Relaxed point defects in Ba2Lu2Se5 (Cmc21)

Each is one defect in a periodic cell, named by the atoms that it adds and removes. Nearby atoms may have rearranged, and its site needn't be the most stable one. Unless it was free, the lattice is the bulk crystal's, which may come from another functional.

One Se vacancy (Ba12Lu12Se29, charge +2), loosely relaxed in r2SCAN:
53
Lattice="-6.5174 -8.8967 0 6.5174 -8.8967 0 0 0 13.9827" pbc="T T T"
Lu 0.011 -3.848 0.146
Lu -2.546 -12.703 0.334
Lu 2.549 -12.704 0.33
Se 0.006 -6.658 0.436
Se -4.325 -6.572 0.377
Se 4.338 -6.572 0.37
Lu 0.009 -9.509 0.918
Lu -4.342 -9.326 0.994
Lu 4.354 -9.324 0.992
Se 0.004 -12.302 1.471
Se -2.037 -3.222 2.073
Se 2.048 -3.22 2.084
Ba 0.005 -15.182 3.162
Ba -2.115 -6.403 3.235
Ba 2.123 -6.4 3.234
Se 0.005 -8.899 3.492
Se -4.35 -8.689 3.552
Se 4.36 -8.688 3.55
Ba 0.005 -1.855 4.809
Ba -2.224 -10.741 4.903
Ba 2.23 -10.74 4.906
Se -2.184 -13.874 5.312
Se 2.197 -13.873 5.312
Se 0.006 -4.997 5.35
Se 0.003 -16.725 6.525
Se -2.166 -7.857 6.6
Se 2.174 -7.858 6.598
Lu 0.005 -13.948 7.13
Lu -2.163 -5.073 7.163
Lu 2.174 -5.074 7.163
Se -4.369 -11.168 7.467
Se 0.003 -11.169 7.458
Se 4.378 -11.167 7.467
Lu -4.373 -8.328 8.028
Lu 4.38 -8.329 8.027
Lu 0.005 -8.371 8.078
Se -2.118 -14.532 9.033
Se 2.129 -14.53 9.032
Se 0.006 -5.698 9.024
Ba -2.27 -11.41 10.064
Ba 2.281 -11.409 10.062
Ba 0.006 -2.556 10.151
Se 0.004 -9.198 10.624
Se -4.38 -9.045 10.582
Se 4.389 -9.045 10.581
Ba 0.007 -15.884 11.76
Ba -2.136 -7.046 11.775
Ba 2.145 -7.045 11.773
Se -2.139 -3.922 12.285
Se 2.151 -3.925 12.279
Se -2.216 -10.046 13.483
Se 2.23 -10.047 13.478
Se 0.006 -1.016 13.539

One Se vacancy (Ba12Lu12Se29, charge +1, atomic moments summing to 0.3 μB), loosely relaxed in r2SCAN:
53
Lattice="-6.5174 -8.8967 0 6.5174 -8.8967 0 0 0 13.9827" pbc="T T T"
Lu 0.009 -3.823 0.141
Lu -2.411 -12.714 0.241
Lu 2.417 -12.714 0.237
Se -4.319 -6.593 0.411
Se 0.006 -6.648 0.442
Se 4.333 -6.592 0.403
Lu 0.005 -9.492 0.955
Lu -4.342 -9.354 1.001
Lu 4.355 -9.354 0.997
Se 0.004 -12.242 1.654
Se -2.102 -3.233 1.999
Se 2.114 -3.232 2.007
Ba 0.005 -15.202 3.155
Ba -2.131 -6.383 3.21
Ba 2.141 -6.382 3.209
Se 0.006 -8.848 3.522
Se -4.347 -8.71 3.565
Se 4.358 -8.709 3.56
Ba 0.004 -1.868 4.814
Ba -2.205 -10.751 4.885
Ba 2.213 -10.75 4.885
Se -2.176 -13.882 5.301
Se 2.188 -13.881 5.3
Se 0.006 -5.002 5.328
Se 0.002 -16.744 6.535
Se -2.169 -7.863 6.59
Se 2.176 -7.862 6.589
Lu 0.006 -13.964 7.138
Lu -2.171 -5.075 7.155
Lu 2.179 -5.074 7.154
Se -4.348 -11.178 7.469
Se 0.003 -11.181 7.456
Se 4.356 -11.178 7.469
Lu -4.366 -8.346 8.035
Lu 4.372 -8.348 8.035
Lu 0.004 -8.377 8.066
Se -2.144 -14.549 8.994
Se 2.154 -14.548 8.995
Se 0.006 -5.689 8.997
Ba -2.215 -11.445 10.151
Ba 2.225 -11.443 10.153
Ba 0.006 -2.548 10.153
Se 0.005 -9.152 10.614
Se -4.378 -9.038 10.59
Se 4.389 -9.038 10.59
Ba 0.007 -15.772 11.774
Ba -2.148 -7.041 11.788
Ba 2.159 -7.04 11.788
Se -2.128 -3.92 12.271
Se 2.141 -3.92 12.268
Se -2.198 -10.012 13.5
Se 2.209 -10.011 13.498
Se 0.008 -1.008 13.534

One Ba vacancy (Ba11Lu12Se30, charge -2), relaxed in r2SCAN:
53
Lattice="-6.5174 -8.8967 0 6.5174 -8.8967 0 0 0 13.9827" pbc="T T T"
Lu -2.169 -12.731 0.123
Lu 2.174 -12.73 0.123
Lu 0.004 -3.803 0.163
Se -4.345 -6.608 0.384
Se 4.351 -6.609 0.385
Se 0.002 -6.611 0.455
Lu -4.337 -9.439 1.051
Lu 0.002 -9.447 1.08
Lu 4.339 -9.443 1.055
Se 0.001 -12.165 1.935
Se -2.23 -3.253 1.908
Se 2.234 -3.252 1.908
Ba 0 -15.28 3.19
Ba -2.146 -6.312 3.203
Ba 2.148 -6.313 3.203
Se -4.328 -8.675 3.542
Se 4.331 -8.677 3.546
Se -0.001 -8.777 3.635
Ba 2.355 -10.763 4.85
Ba -2.359 -10.762 4.851
Se -2.175 -13.883 5.31
Se 2.178 -13.883 5.31
Se 0.002 -4.852 5.315
Se -0.001 -16.766 6.552
Se -2.195 -7.863 6.584
Se 2.194 -7.861 6.581
Lu -2.125 -5.037 7.117
Lu 2.128 -5.037 7.119
Lu 0.002 -14.01 7.156
Se -0.002 -11.189 7.424
Se -4.306 -11.205 7.582
Se 4.305 -11.205 7.582
Lu -4.375 -8.401 8.028
Lu 0.001 -8.391 8
Lu 4.373 -8.402 8.027
Se -2.173 -14.581 8.984
Se 2.174 -14.582 8.986
Se 0 -5.683 8.982
Ba -2.177 -11.462 10.145
Ba 2.179 -11.462 10.145
Ba 0.002 -2.556 10.153
Se -4.347 -9.061 10.606
Se 0.001 -9.076 10.558
Se 4.348 -9.063 10.604
Ba 0.002 -15.909 11.783
Ba -2.171 -7.017 11.781
Ba 2.173 -7.017 11.783
Se 0.001 -12.793 12.247
Se -2.158 -3.9 12.256
Se 2.159 -3.901 12.256
Se -2.148 -9.918 13.549
Se 2.153 -9.917 13.549
Se 0.001 -1.032 13.56

One Ba vacancy (Ba11Lu12Se30, charge -1, atomic moments summing to 0.6 μB), relaxed in r2SCAN:
53
Lattice="-6.5174 -8.8967 0 6.5174 -8.8967 0 0 0 13.9827" pbc="T T T"
Lu -2.168 -12.722 0.127
Lu 2.172 -12.723 0.126
Lu 0.004 -3.8 0.162
Se -4.354 -6.606 0.387
Se 4.36 -6.606 0.39
Se 0.004 -6.604 0.46
Lu -4.344 -9.431 1.04
Lu 4.349 -9.432 1.042
Lu 0.001 -9.421 1.065
Se -2.221 -3.254 1.914
Se 2.227 -3.253 1.915
Se 0.003 -12.135 1.951
Ba 0 -15.283 3.188
Ba -2.191 -6.328 3.162
Ba 2.193 -6.328 3.162
Se -4.34 -8.695 3.544
Se 4.342 -8.698 3.547
Se -0.001 -8.746 3.637
Ba -2.344 -10.763 4.837
Ba 2.339 -10.763 4.835
Se -2.18 -13.887 5.313
Se 2.184 -13.889 5.315
Se 0.001 -4.905 5.338
Se -0.001 -16.76 6.544
Se -2.178 -7.846 6.562
Se 2.175 -7.844 6.559
Lu 0 -14.001 7.149
Lu -2.192 -5.045 7.181
Lu 2.193 -5.045 7.181
Se -0.001 -11.187 7.424
Se -4.334 -11.214 7.559
Se 4.329 -11.214 7.562
Lu -4.371 -8.386 8.01
Lu 0 -8.394 8.011
Lu 4.368 -8.388 8.008
Se -2.156 -14.583 9.001
Se 2.155 -14.583 9
Se 0.001 -5.683 8.979
Ba -2.172 -11.459 10.156
Ba 2.175 -11.458 10.157
Ba 0.001 -2.56 10.173
Se -4.343 -9.068 10.578
Se 0.001 -9.075 10.564
Se 4.345 -9.067 10.578
Ba 0.001 -15.917 11.785
Ba -2.171 -7.021 11.79
Ba 2.176 -7.022 11.79
Se 0.002 -12.799 12.263
Se -2.164 -3.903 12.273
Se 2.167 -3.903 12.272
Se -2.152 -9.916 13.547
Se 2.157 -9.916 13.549
Se 0.002 -1.036 13.539

One Lu vacancy (Ba12Lu11Se30, charge -3), loosely relaxed in r2SCAN:
53
Lattice="-6.5174 -8.8967 0 6.5174 -8.8967 0 0 0 13.9827" pbc="T T T"
Lu -2.17 -12.708 0.139
Lu 2.167 -12.711 0.136
Se 0.003 -6.748 0.426
Se -4.348 -6.626 0.472
Se 4.345 -6.624 0.471
Lu -0.002 -9.405 1.031
Lu -4.344 -9.542 1.082
Lu 4.344 -9.54 1.082
Se 0.001 -12.125 1.982
Se -4.032 -12.047 2.167
Se 4.025 -12.045 2.165
Ba -2.135 -6.27 3.016
Ba 2.133 -6.268 3.018
Ba -0.003 -15.221 3.102
Se 0.001 -8.702 3.612
Se -4.337 -8.643 3.602
Se 4.335 -8.643 3.603
Ba -2.181 -10.786 4.725
Ba 2.18 -10.787 4.729
Ba -0.001 -1.874 4.721
Se -2.17 -13.916 5.279
Se 2.168 -13.917 5.279
Se -0.001 -4.999 5.272
Se -0.002 -16.789 6.548
Se -2.188 -7.864 6.571
Se 2.182 -7.865 6.572
Lu -0.002 -13.978 7.101
Lu -2.19 -5.065 7.115
Lu 2.186 -5.066 7.115
Se -4.36 -11.186 7.413
Se -0.003 -11.186 7.402
Se 4.354 -11.185 7.414
Lu -4.362 -8.401 8.03
Lu 4.357 -8.4 8.029
Lu -0.003 -8.348 8.014
Se -2.151 -14.573 8.911
Se 2.148 -14.573 8.911
Se -0.002 -5.632 8.938
Ba -2.151 -11.462 10.132
Ba 2.149 -11.461 10.134
Se -0.002 -9.047 10.545
Se -4.343 -9.063 10.58
Se 4.341 -9.061 10.579
Ba -0.002 -2.656 10.616
Ba 0 -15.952 11.916
Ba -2.15 -7.012 11.934
Ba 2.148 -7.01 11.931
Se -2.436 -3.939 12.202
Se 2.433 -3.934 12.206
Se -0.004 -12.804 12.273
Se -2.175 -9.926 13.541
Se 2.174 -9.928 13.541
Se -0.001 -1.016 13.635

One Lu vacancy (Ba12Lu11Se30, charge -2, atomic moments summing to 0.6 μB), relaxed in r2SCAN:
53
Lattice="-6.5174 -8.8967 0 6.5174 -8.8967 0 0 0 13.9827" pbc="T T T"
Lu -2.151 -12.71 0.164
Lu 2.145 -12.709 0.164
Se 0.002 -6.759 0.407
Se -4.353 -6.624 0.457
Se 4.353 -6.627 0.46
Lu 0.001 -9.416 1.036
Lu -4.335 -9.554 1.08
Lu 4.332 -9.553 1.081
Se -0.003 -12.126 1.994
Se -4.028 -12.053 2.172
Se 4.023 -12.054 2.172
Ba -2.134 -6.279 3.026
Ba 2.131 -6.279 3.027
Ba -0.002 -15.227 3.122
Se -0.001 -8.709 3.607
Se -4.337 -8.645 3.591
Se 4.336 -8.646 3.594
Ba -2.183 -10.784 4.739
Ba 2.18 -10.784 4.741
Ba 0 -1.873 4.73
Se -2.171 -13.914 5.292
Se 2.169 -13.913 5.291
Se -0.002 -4.999 5.277
Se -0.002 -16.78 6.542
Se -2.186 -7.865 6.566
Se 2.18 -7.865 6.567
Lu -0.001 -13.98 7.104
Lu -2.18 -5.069 7.116
Lu 2.175 -5.068 7.115
Se -4.37 -11.184 7.426
Se -0.004 -11.19 7.405
Se 4.364 -11.185 7.425
Lu -4.36 -8.403 8.022
Lu -0.003 -8.354 8.009
Lu 4.356 -8.404 8.02
Se -2.157 -14.571 8.917
Se 2.153 -14.57 8.919
Se -0.002 -5.632 8.944
Ba -2.14 -11.45 10.119
Ba 2.137 -11.448 10.118
Se -0.002 -9.044 10.549
Ba 0 -2.628 10.533
Se -4.337 -9.054 10.582
Se 4.334 -9.054 10.582
Ba -0.002 -15.951 11.91
Ba -2.143 -7.013 11.923
Ba 2.143 -7.011 11.921
Se -2.427 -3.903 12.222
Se 2.423 -3.904 12.221
Se -0.003 -12.801 12.282
Se -2.17 -9.933 13.532
Se 2.171 -9.935 13.526
Se -0.002 -1.045 13.624

One interstitial Se atom (Ba12Lu12Se31, charge -2), loosely relaxed in r2SCAN:
55
Lattice="-6.5174 -8.8967 0 6.5174 -8.8967 0 0 0 13.9827" pbc="T T T"
Lu 2.16 -12.62 0.001
Lu -2.28 -12.734 0.078
Lu 0.101 -3.83 0.085
Se 0.063 -6.652 0.405
Se 4.279 -6.657 0.403
Se -4.347 -6.53 0.442
Lu -4.344 -9.422 0.974
Lu 0.139 -9.635 1.136
Lu 4.213 -9.638 1.134
Se 2.177 -3.177 1.889
Se -0.708 -12.253 2.126
Se 2.178 -11.086 2.186
Se -1.44 -3.342 2.158
Ba -0.022 -15.181 3.121
Ba -2.151 -6.279 3.118
Ba 2.171 -6.285 3.115
Se -4.342 -8.664 3.521
Se -0.053 -8.625 3.634
Se 4.4 -8.627 3.634
Ba -2.199 -10.748 4.732
Ba 0.033 -1.846 4.742
Ba 2.172 -10.547 5.17
Se 2.174 -13.759 5.306
Se -2.206 -13.865 5.363
Se 0.038 -4.967 5.367
Se 0.051 -16.681 6.539
Se -2.229 -7.785 6.538
Se 2.171 -7.746 6.695
Lu 0.014 -13.898 7.129
Lu -2.187 -5.001 7.128
Lu 2.176 -4.968 7.176
Se -4.347 -11.101 7.476
Se -0.076 -11.114 7.496
Se 4.42 -11.112 7.498
Lu 4.412 -8.252 8.027
Lu -0.071 -8.25 8.026
Lu -4.347 -8.295 8.059
Se -2.128 -14.489 8.996
Se 2.172 -14.485 8.975
Se -0.042 -5.591 8.996
Ba -2.173 -11.383 10.182
Ba 2.172 -11.36 10.161
Ba -0.002 -2.489 10.189
Se -0.054 -9.007 10.529
Se 4.396 -9.006 10.53
Se -4.346 -8.997 10.602
Ba 2.17 -7.01 11.78
Ba -0.025 -15.896 11.891
Ba -2.148 -6.994 11.891
Se 2.171 -3.889 12.144
Se -0.032 -12.77 12.271
Se -2.152 -3.871 12.28
Se 2.172 -9.882 13.183
Se -2.116 -9.895 13.548
Se -0.051 -0.995 13.546

One interstitial Se atom (Ba12Lu12Se31, charge -1, atomic moments summing to 0.7 μB), loosely relaxed in r2SCAN:
55
Lattice="-6.5174 -8.8967 0 6.5174 -8.8967 0 0 0 13.9827" pbc="T T T"
Lu -2.307 -12.732 0.062
Lu 0.135 -3.829 0.062
Se 0.044 -6.607 0.414
Se 4.298 -6.614 0.414
Se -4.35 -6.55 0.385
Lu -4.345 -9.398 0.97
Lu 0.141 -9.699 1.139
Lu 4.206 -9.704 1.142
Se 2.178 -3.171 1.923
Se -0.756 -12.14 2.189
Se 2.199 -11.611 2.196
Se -1.377 -3.233 2.215
Ba -0.031 -15.168 3.117
Ba -2.142 -6.262 3.113
Ba 2.172 -6.265 3.117
Se -4.342 -8.635 3.511
Se 0.01 -8.645 3.597
Se 4.336 -8.645 3.6
Ba -2.204 -10.69 4.815
Ba 0.037 -1.784 4.832
Ba 2.172 -10.577 5.139
Se 2.173 -13.789 5.339
Se -2.197 -13.841 5.359
Se 0.031 -4.941 5.365
Se -2.207 -7.775 6.549
Se 0.033 -16.672 6.556
Se 2.17 -7.742 6.652
Lu 0.012 -13.892 7.145
Lu -2.184 -4.993 7.141
Lu 2.177 -4.968 7.173
Se -4.345 -11.088 7.482
Se -0.062 -11.102 7.493
Se 4.403 -11.101 7.497
Lu -0.044 -8.237 8.035
Lu 4.383 -8.24 8.035
Lu -4.343 -8.269 8.063
Se -2.141 -14.483 9.005
Se 2.175 -14.479 9.004
Se -0.029 -5.584 9.005
Ba -2.185 -11.359 10.143
Ba 2.169 -11.348 10.114
Ba 0.006 -2.463 10.151
Se -0.027 -9.012 10.541
Se 4.362 -9.013 10.542
Se -4.348 -8.991 10.606
Ba 2.168 -6.99 11.8
Ba -0.046 -15.902 11.86
Ba -2.134 -6.999 11.86
Se -0.085 -12.76 12.246
Se 2.172 -3.853 12.151
Se -2.107 -3.858 12.265
Se 2.17 -9.883 13.271
Se -2.099 -9.88 13.563
Se -0.071 -0.983 13.562
Lu 2.155 -12.727 13.781

One interstitial Ba atom (Ba13Lu12Se30, charge +2), relaxed in r2SCAN:
55
Lattice="-6.5174 -8.8967 0 6.5174 -8.8967 0 0 0 13.9827" pbc="T T T"
Lu -2.181 -12.658 0.048
Lu 2.154 -12.709 0.085
Lu 0.015 -3.806 0.069
Se 4.375 -6.568 0.305
Se -0.066 -6.608 0.415
Lu 4.409 -9.411 0.498
Se -4.338 -6.575 0.522
Lu -4.322 -9.372 1.113
Lu -0.067 -9.366 1.086
Se -2.112 -3.295 1.85
Se 2.165 -3.188 1.933
Se -0.116 -12.138 1.997
Ba 2.223 -6.196 2.728
Ba 0.033 -15.276 3.135
Se 4.542 -8.879 3.107
Ba -2.08 -6.378 3.198
Se -4.234 -8.734 3.682
Se 0.307 -8.709 3.684
Ba 2.237 -11.281 4.005
Ba 0.111 -1.96 4.733
Ba -2.075 -10.843 4.827
Se 2.197 -14.02 5.276
Se 0.18 -5.122 5.346
Se -2.36 -14.077 5.407
Ba 2.982 -8.276 5.575
Se -0.145 -16.756 6.478
Se -2.102 -7.814 6.459
Lu -2.165 -5.015 7.128
Lu 0.065 -13.939 7.157
Se 0.122 -11.096 7.306
Lu 2.048 -4.939 7.313
Se -4.311 -11.142 7.404
Se 4.344 -10.972 7.37
Lu -4.354 -8.271 7.808
Lu -0.184 -8.416 8.205
Se 2.312 -7.584 8.375
Lu 4.84 -8.321 8.68
Se 2.243 -14.499 8.898
Se -0.247 -5.543 9.042
Se -1.657 -14.468 9.222
Ba 2.142 -11.355 10.089
Ba -2.246 -11.431 10.16
Ba 0.009 -2.569 10.227
Se -4.483 -8.97 10.348
Se -0.214 -9.103 10.701
Se 4.408 -9.15 11.11
Ba 2.076 -7.04 11.728
Ba -2.293 -6.965 11.76
Ba 0.094 -15.798 11.889
Se 2.181 -3.944 12.227
Se 0.011 -12.702 12.294
Se -2.226 -3.84 12.281
Se 0.248 -1.083 13.432
Se -2.219 -9.872 13.568
Se 1.988 -9.934 13.556

One interstitial Lu atom (Ba12Lu13Se30, charge +3), loosely relaxed in r2SCAN:
55
Lattice="-6.5174 -8.8967 0 6.5174 -8.8967 0 0 0 13.9827" pbc="T T T"
Lu -2.178 -12.659 0.134
Lu 2.174 -12.663 0.147
Lu -0.001 -3.766 0.148
Se -4.289 -6.566 0.409
Se -0.06 -6.565 0.41
Se 4.347 -6.597 0.412
Lu 4.341 -9.398 0.832
Lu -4.318 -9.372 1.049
Lu -0.028 -9.372 1.057
Se -0.001 -12.047 1.995
Se -2.172 -3.125 1.998
Se 2.17 -3.148 2
Ba 0.137 -15.108 2.863
Ba 2.034 -6.211 2.861
Ba -2.175 -6.304 3.133
Se 4.345 -8.688 3.448
Se -4.408 -8.638 3.6
Se 0.062 -8.637 3.606
Ba 2.125 -10.861 4.712
Ba -2.176 -10.617 4.74
Ba 0.048 -1.963 4.708
Se -2.168 -13.734 5.104
Se 2.17 -13.956 5.301
Se -0.001 -5.06 5.309
Lu 4.348 -7.311 5.604
Se -2.172 -7.877 6.567
Se 0.026 -16.923 6.742
Se 2.143 -8.021 6.732
Lu 0.202 -13.925 7.211
Lu -2.18 -5.11 7.159
Lu 1.967 -5.027 7.216
Se -4.343 -11.219 7.424
Se -0.01 -11.221 7.42
Se 4.345 -11.212 7.493
Lu -4.249 -8.465 8.107
Lu -0.092 -8.465 8.105
Lu 4.339 -8.609 8.435
Se -2.173 -14.696 8.726
Se 2.192 -14.616 9.01
Se -0.029 -5.716 9.001
Ba -2.174 -11.558 10.167
Ba 2.141 -11.517 10.235
Ba 0.028 -2.618 10.239
Se -4.312 -9.137 10.617
Se -0.035 -9.137 10.615
Se 4.341 -9.152 10.909
Ba 0.072 -15.91 11.84
Ba -2.175 -7.006 11.801
Ba 2.098 -7.012 11.841
Se -0.018 -12.81 12.313
Se -2.174 -3.873 12.334
Se 2.185 -3.914 12.31
Se 2.092 -9.912 13.53
Se 0.073 -1.015 13.532
Se -2.17 -9.907 13.555

One interstitial Lu atom (Ba12Lu13Se30, charge +2, atomic moments summing to 0.5 μB), loosely relaxed in r2SCAN:
55
Lattice="-6.5174 -8.8967 0 6.5174 -8.8967 0 0 0 13.9827" pbc="T T T"
Lu -2.175 -12.661 0.128
Lu 2.176 -12.663 0.132
Lu -0.003 -3.769 0.137
Se -4.305 -6.567 0.412
Se -0.043 -6.567 0.414
Se 4.346 -6.593 0.407
Lu 4.342 -9.398 0.823
Lu -4.32 -9.373 1.057
Lu -0.028 -9.374 1.062
Se 0.011 -12.055 1.982
Se 2.16 -3.156 1.985
Se -2.173 -3.133 1.987
Ba 0.123 -15.112 2.894
Ba 2.048 -6.215 2.894
Ba -2.175 -6.301 3.139
Se 4.345 -8.708 3.434
Se -4.405 -8.64 3.603
Se 0.058 -8.639 3.607
Ba 2.142 -10.834 4.767
Ba -2.175 -10.6 4.781
Ba 0.029 -1.937 4.765
Se -2.168 -13.696 5.096
Se 2.18 -13.947 5.302
Se -0.009 -5.05 5.304
Lu 4.341 -7.292 5.589
Se -2.174 -7.889 6.603
Se 0.032 -16.89 6.726
Se 2.131 -7.989 6.721
Lu 0.182 -13.956 7.196
Lu -2.176 -5.134 7.164
Lu 1.992 -5.059 7.194
Se -4.346 -11.229 7.428
Se -0.003 -11.229 7.427
Se 4.343 -11.255 7.494
Lu -4.294 -8.466 8.125
Lu -0.054 -8.466 8.126
Lu 4.338 -8.618 8.383
Se -2.171 -14.669 8.749
Se 2.184 -14.612 9.016
Se -0.014 -5.715 9.011
Ba -2.174 -11.571 10.143
Ba 2.145 -11.494 10.217
Ba 0.025 -2.597 10.217
Se -4.282 -9.147 10.641
Se -0.067 -9.147 10.641
Se 4.341 -9.149 10.896
Ba 0.059 -15.921 11.792
Ba -2.174 -7.004 11.805
Ba 2.109 -7.022 11.793
Se -0.017 -12.816 12.305
Se -2.174 -3.876 12.321
Se 2.185 -3.918 12.305
Se 2.088 -9.91 13.529
Se 0.08 -1.016 13.531
Se -2.172 -9.904 13.57

Se in place of one Ba atom (Ba11Lu12Se31, charge +2), relaxed in r2SCAN:
54
Lattice="-6.5174 -8.8967 0 6.5174 -8.8967 0 0 0 13.9827" pbc="T T T"
Lu 1.721 -12.788 0.172
Lu -2.167 -12.701 0.171
Lu 0.483 -3.872 0.162
Se -4.452 -6.615 0.425
Se 4.363 -6.626 0.418
Se 0.11 -6.61 0.451
Lu 4.374 -9.362 0.837
Lu -4.348 -9.384 1.081
Lu -0.005 -9.37 1.085
Se -2.151 -3.392 1.225
Se 2.307 -3.272 2.036
Se -0.078 -12.139 2.077
Ba -2.218 -6.351 3.119
Ba 2.277 -6.439 3.201
Ba -0.033 -15.389 3.284
Se 4.399 -9.036 3.433
Se -4.328 -8.702 3.587
Se -0.044 -8.68 3.636
Ba -2.336 -10.759 4.841
Ba 2.117 -10.714 4.89
Se -0.914 -2.599 5.098
Se 2.187 -13.839 5.293
Se -0.033 -4.841 5.331
Se -2.163 -13.887 5.357
Se 0.061 -16.701 6.521
Se 2.118 -7.746 6.511
Se -2.161 -7.834 6.557
Lu 0.05 -13.948 7.148
Lu -2.275 -5.137 7.167
Se 4.622 -11.107 7.283
Lu 2.274 -4.99 7.253
Se 0.046 -11.149 7.491
Se -4.304 -11.192 7.566
Lu 4.376 -8.174 7.905
Lu -4.341 -8.405 8.003
Lu -0.004 -8.33 8.046
Se 2.211 -14.503 9.038
Se -0.042 -5.605 8.979
Se -2.132 -14.545 9.051
Ba -2.158 -11.366 10.135
Ba 0.139 -2.52 10.196
Ba 2.022 -11.427 10.26
Se 4.318 -9.235 10.349
Se -4.307 -9.007 10.584
Se -0.026 -9.017 10.6
Ba -0.041 -16 11.741
Ba 2.22 -7.097 11.761
Ba -2.17 -7.038 11.908
Se -0.117 -12.872 12.22
Se 2.311 -3.971 12.198
Se -2.172 -3.891 12.837
Se 2.092 -9.996 13.525
Se 0.096 -1.112 13.473
Se -2.162 -9.913 13.596

Se in place of one Ba atom (Ba11Lu12Se31, charge +4), loosely relaxed in r2SCAN:
54
Lattice="-6.5174 -8.8967 0 6.5174 -8.8967 0 0 0 13.9827" pbc="T T T"
Lu 1.723 -12.804 0.224
Lu -2.175 -12.736 0.199
Lu 0.468 -3.909 0.161
Se -4.465 -6.66 0.505
Se 4.377 -6.683 0.485
Se 0.087 -6.63 0.454
Lu 4.41 -9.439 0.829
Lu -4.393 -9.446 1.139
Lu -0.024 -9.38 1.056
Se -2.142 -3.41 1.212
Se 2.296 -3.315 2.043
Se -0.094 -12.133 2.11
Ba 2.318 -6.483 3.139
Ba -2.283 -6.386 3.084
Ba -0.056 -15.427 3.276
Se 4.584 -9.346 3.457
Se -0.022 -8.623 3.604
Se -4.406 -8.806 3.692
Ba -2.206 -10.77 4.685
Ba 2.076 -10.702 4.828
Se -0.033 -4.498 5.192
Se -2.197 -13.876 5.321
Se 2.17 -13.827 5.281
Se -0.02 -2.107 5.635
Se -0.035 -16.706 6.493
Se 2.121 -7.772 6.494
Se -2.107 -7.744 6.46
Lu -0.011 -13.863 7.11
Lu -2.252 -5.078 7.134
Se -4.631 -11.055 7.208
Se 4.649 -11.033 7.21
Lu 2.239 -5.08 7.163
Se -0.025 -11.113 7.484
Lu -4.337 -8.107 7.91
Lu -0.02 -8.303 8.041
Lu 4.332 -8.128 7.99
Se -0.022 -5.543 8.877
Se -2.196 -14.453 8.993
Se 2.205 -14.403 8.991
Ba -2.095 -11.374 10.249
Ba 0.068 -2.524 10.283
Ba 2.021 -11.383 10.371
Se 4.313 -9.171 10.425
Se -4.289 -9.062 10.361
Se -0.03 -8.967 10.598
Ba 0.006 -16.041 11.782
Ba 2.219 -7.102 11.841
Ba -2.211 -7.086 11.964
Se 2.313 -3.981 12.202
Se -0.111 -12.917 12.261
Se -2.198 -3.934 12.818
Se 0.127 -1.148 13.433
Se 2.093 -10.024 13.551
Se -2.216 -9.94 13.614

Se in place of one Ba atom (Ba11Lu12Se31, charge -2), relaxed in r2SCAN:
54
Lattice="-6.5174 -8.8967 0 6.5174 -8.8967 0 0 0 13.9827" pbc="T T T"
Lu 0.007 -3.73 0.104
Lu -2.15 -12.635 0.181
Lu 2.167 -12.635 0.183
Se -4.284 -6.522 0.306
Se 4.294 -6.521 0.297
Se 0.009 -6.53 0.404
Lu -4.518 -9.237 1.047
Lu 4.514 -9.236 1.026
Lu 0.01 -9.382 1.062
Se -2.108 -3.122 1.938
Se 2.125 -3.115 1.949
Se 0.01 -12.046 1.992
Se -0.016 -17.187 3.054
Ba -2.2 -6.167 3.066
Ba 2.189 -6.165 3.069
Se 3.95 -8.673 3.571
Se -3.999 -8.648 3.601
Se -0.017 -8.592 3.589
Ba -2.093 -10.836 4.798
Ba 2.061 -10.835 4.813
Ba -0.012 -1.85 4.898
Se -2.223 -13.937 5.329
Se 2.218 -13.934 5.334
Se -0.001 -4.998 5.334
Se -0.008 -16.81 6.62
Se -2.148 -7.892 6.626
Se 2.144 -7.893 6.617
Lu -0.006 -14.026 7.025
Lu -2.202 -5.088 7.14
Lu 2.196 -5.088 7.14
Se -4.336 -11.186 7.453
Se -0.009 -11.213 7.46
Se 4.326 -11.186 7.461
Lu -4.34 -8.362 8.053
Lu 0.001 -8.369 8.1
Lu 4.33 -8.364 8.056
Se -2.15 -14.567 8.992
Se 2.147 -14.565 8.994
Se 0 -5.669 9.01
Ba -2.17 -11.459 10.166
Ba 2.178 -11.454 10.171
Ba 0.007 -2.528 10.163
Se -4.313 -9.063 10.579
Se 0.002 -9.096 10.632
Se 4.328 -9.063 10.583
Ba 0.007 -15.84 11.768
Ba -2.164 -6.984 11.807
Ba 2.176 -6.978 11.796
Se 0.004 -12.715 12.299
Se -2.181 -3.856 12.256
Se 2.196 -3.852 12.26
Se 0.01 -1.018 13.339
Se -2.24 -9.84 13.637
Se 2.247 -9.848 13.611

Se in place of one Ba atom (Ba11Lu12Se31, charge -4), relaxed in r2SCAN:
54
Lattice="-6.5174 -8.8967 0 6.5174 -8.8967 0 0 0 13.9827" pbc="T T T"
Se -4.345 -6.543 0.342
Se 4.344 -6.544 0.343
Se 0 -6.563 0.412
Lu 0.014 -3.7 0.647
Lu -4.211 -9.377 1.01
Lu 4.215 -9.382 1.004
Lu 0 -9.358 1.06
Se 0 -12.121 1.861
Se -3.768 -11.938 1.89
Se 3.775 -11.945 1.88
Ba -0.001 -15.227 3.123
Ba 2.118 -6.163 3.227
Ba -2.119 -6.15 3.22
Se 0.006 -3.791 3.304
Se -4.308 -8.565 3.49
Se 4.319 -8.574 3.487
Se -0.001 -8.752 3.65
Ba -2.423 -10.716 4.818
Ba 2.427 -10.719 4.814
Se -2.191 -13.832 5.374
Se 2.186 -13.833 5.379
Se -0.006 -5.692 5.903
Se -0.006 -16.721 6.551
Se -2.41 -7.935 6.67
Se 2.4 -7.935 6.661
Lu -0.005 -13.932 7.152
Lu -2.252 -5.107 7.315
Lu 2.241 -5.104 7.311
Se -0.004 -11.14 7.352
Se -4.396 -11.263 7.64
Se 4.384 -11.263 7.642
Lu -0.003 -8.129 7.8
Lu -4.499 -8.481 8.118
Lu 4.486 -8.475 8.118
Se -2.104 -14.576 9.064
Se 2.09 -14.577 9.062
Se 0.001 -5.643 9.282
Ba -2.173 -11.354 10.119
Ba 2.167 -11.355 10.12
Se -0.002 -8.985 10.344
Ba -0.003 -2.589 10.396
Se -4.382 -9.044 10.698
Se 4.376 -9.043 10.698
Ba -2.123 -6.927 11.748
Ba 2.119 -6.927 11.751
Ba -0.002 -15.889 11.853
Se -0.005 -12.763 12.068
Se -2.221 -3.841 12.326
Se 2.209 -3.841 12.338
Se -2.043 -9.788 13.403
Se 2.044 -9.789 13.401
Se 0.003 -1.019 13.732
Lu -2.063 -12.652 13.964
Lu 2.06 -12.654 13.96
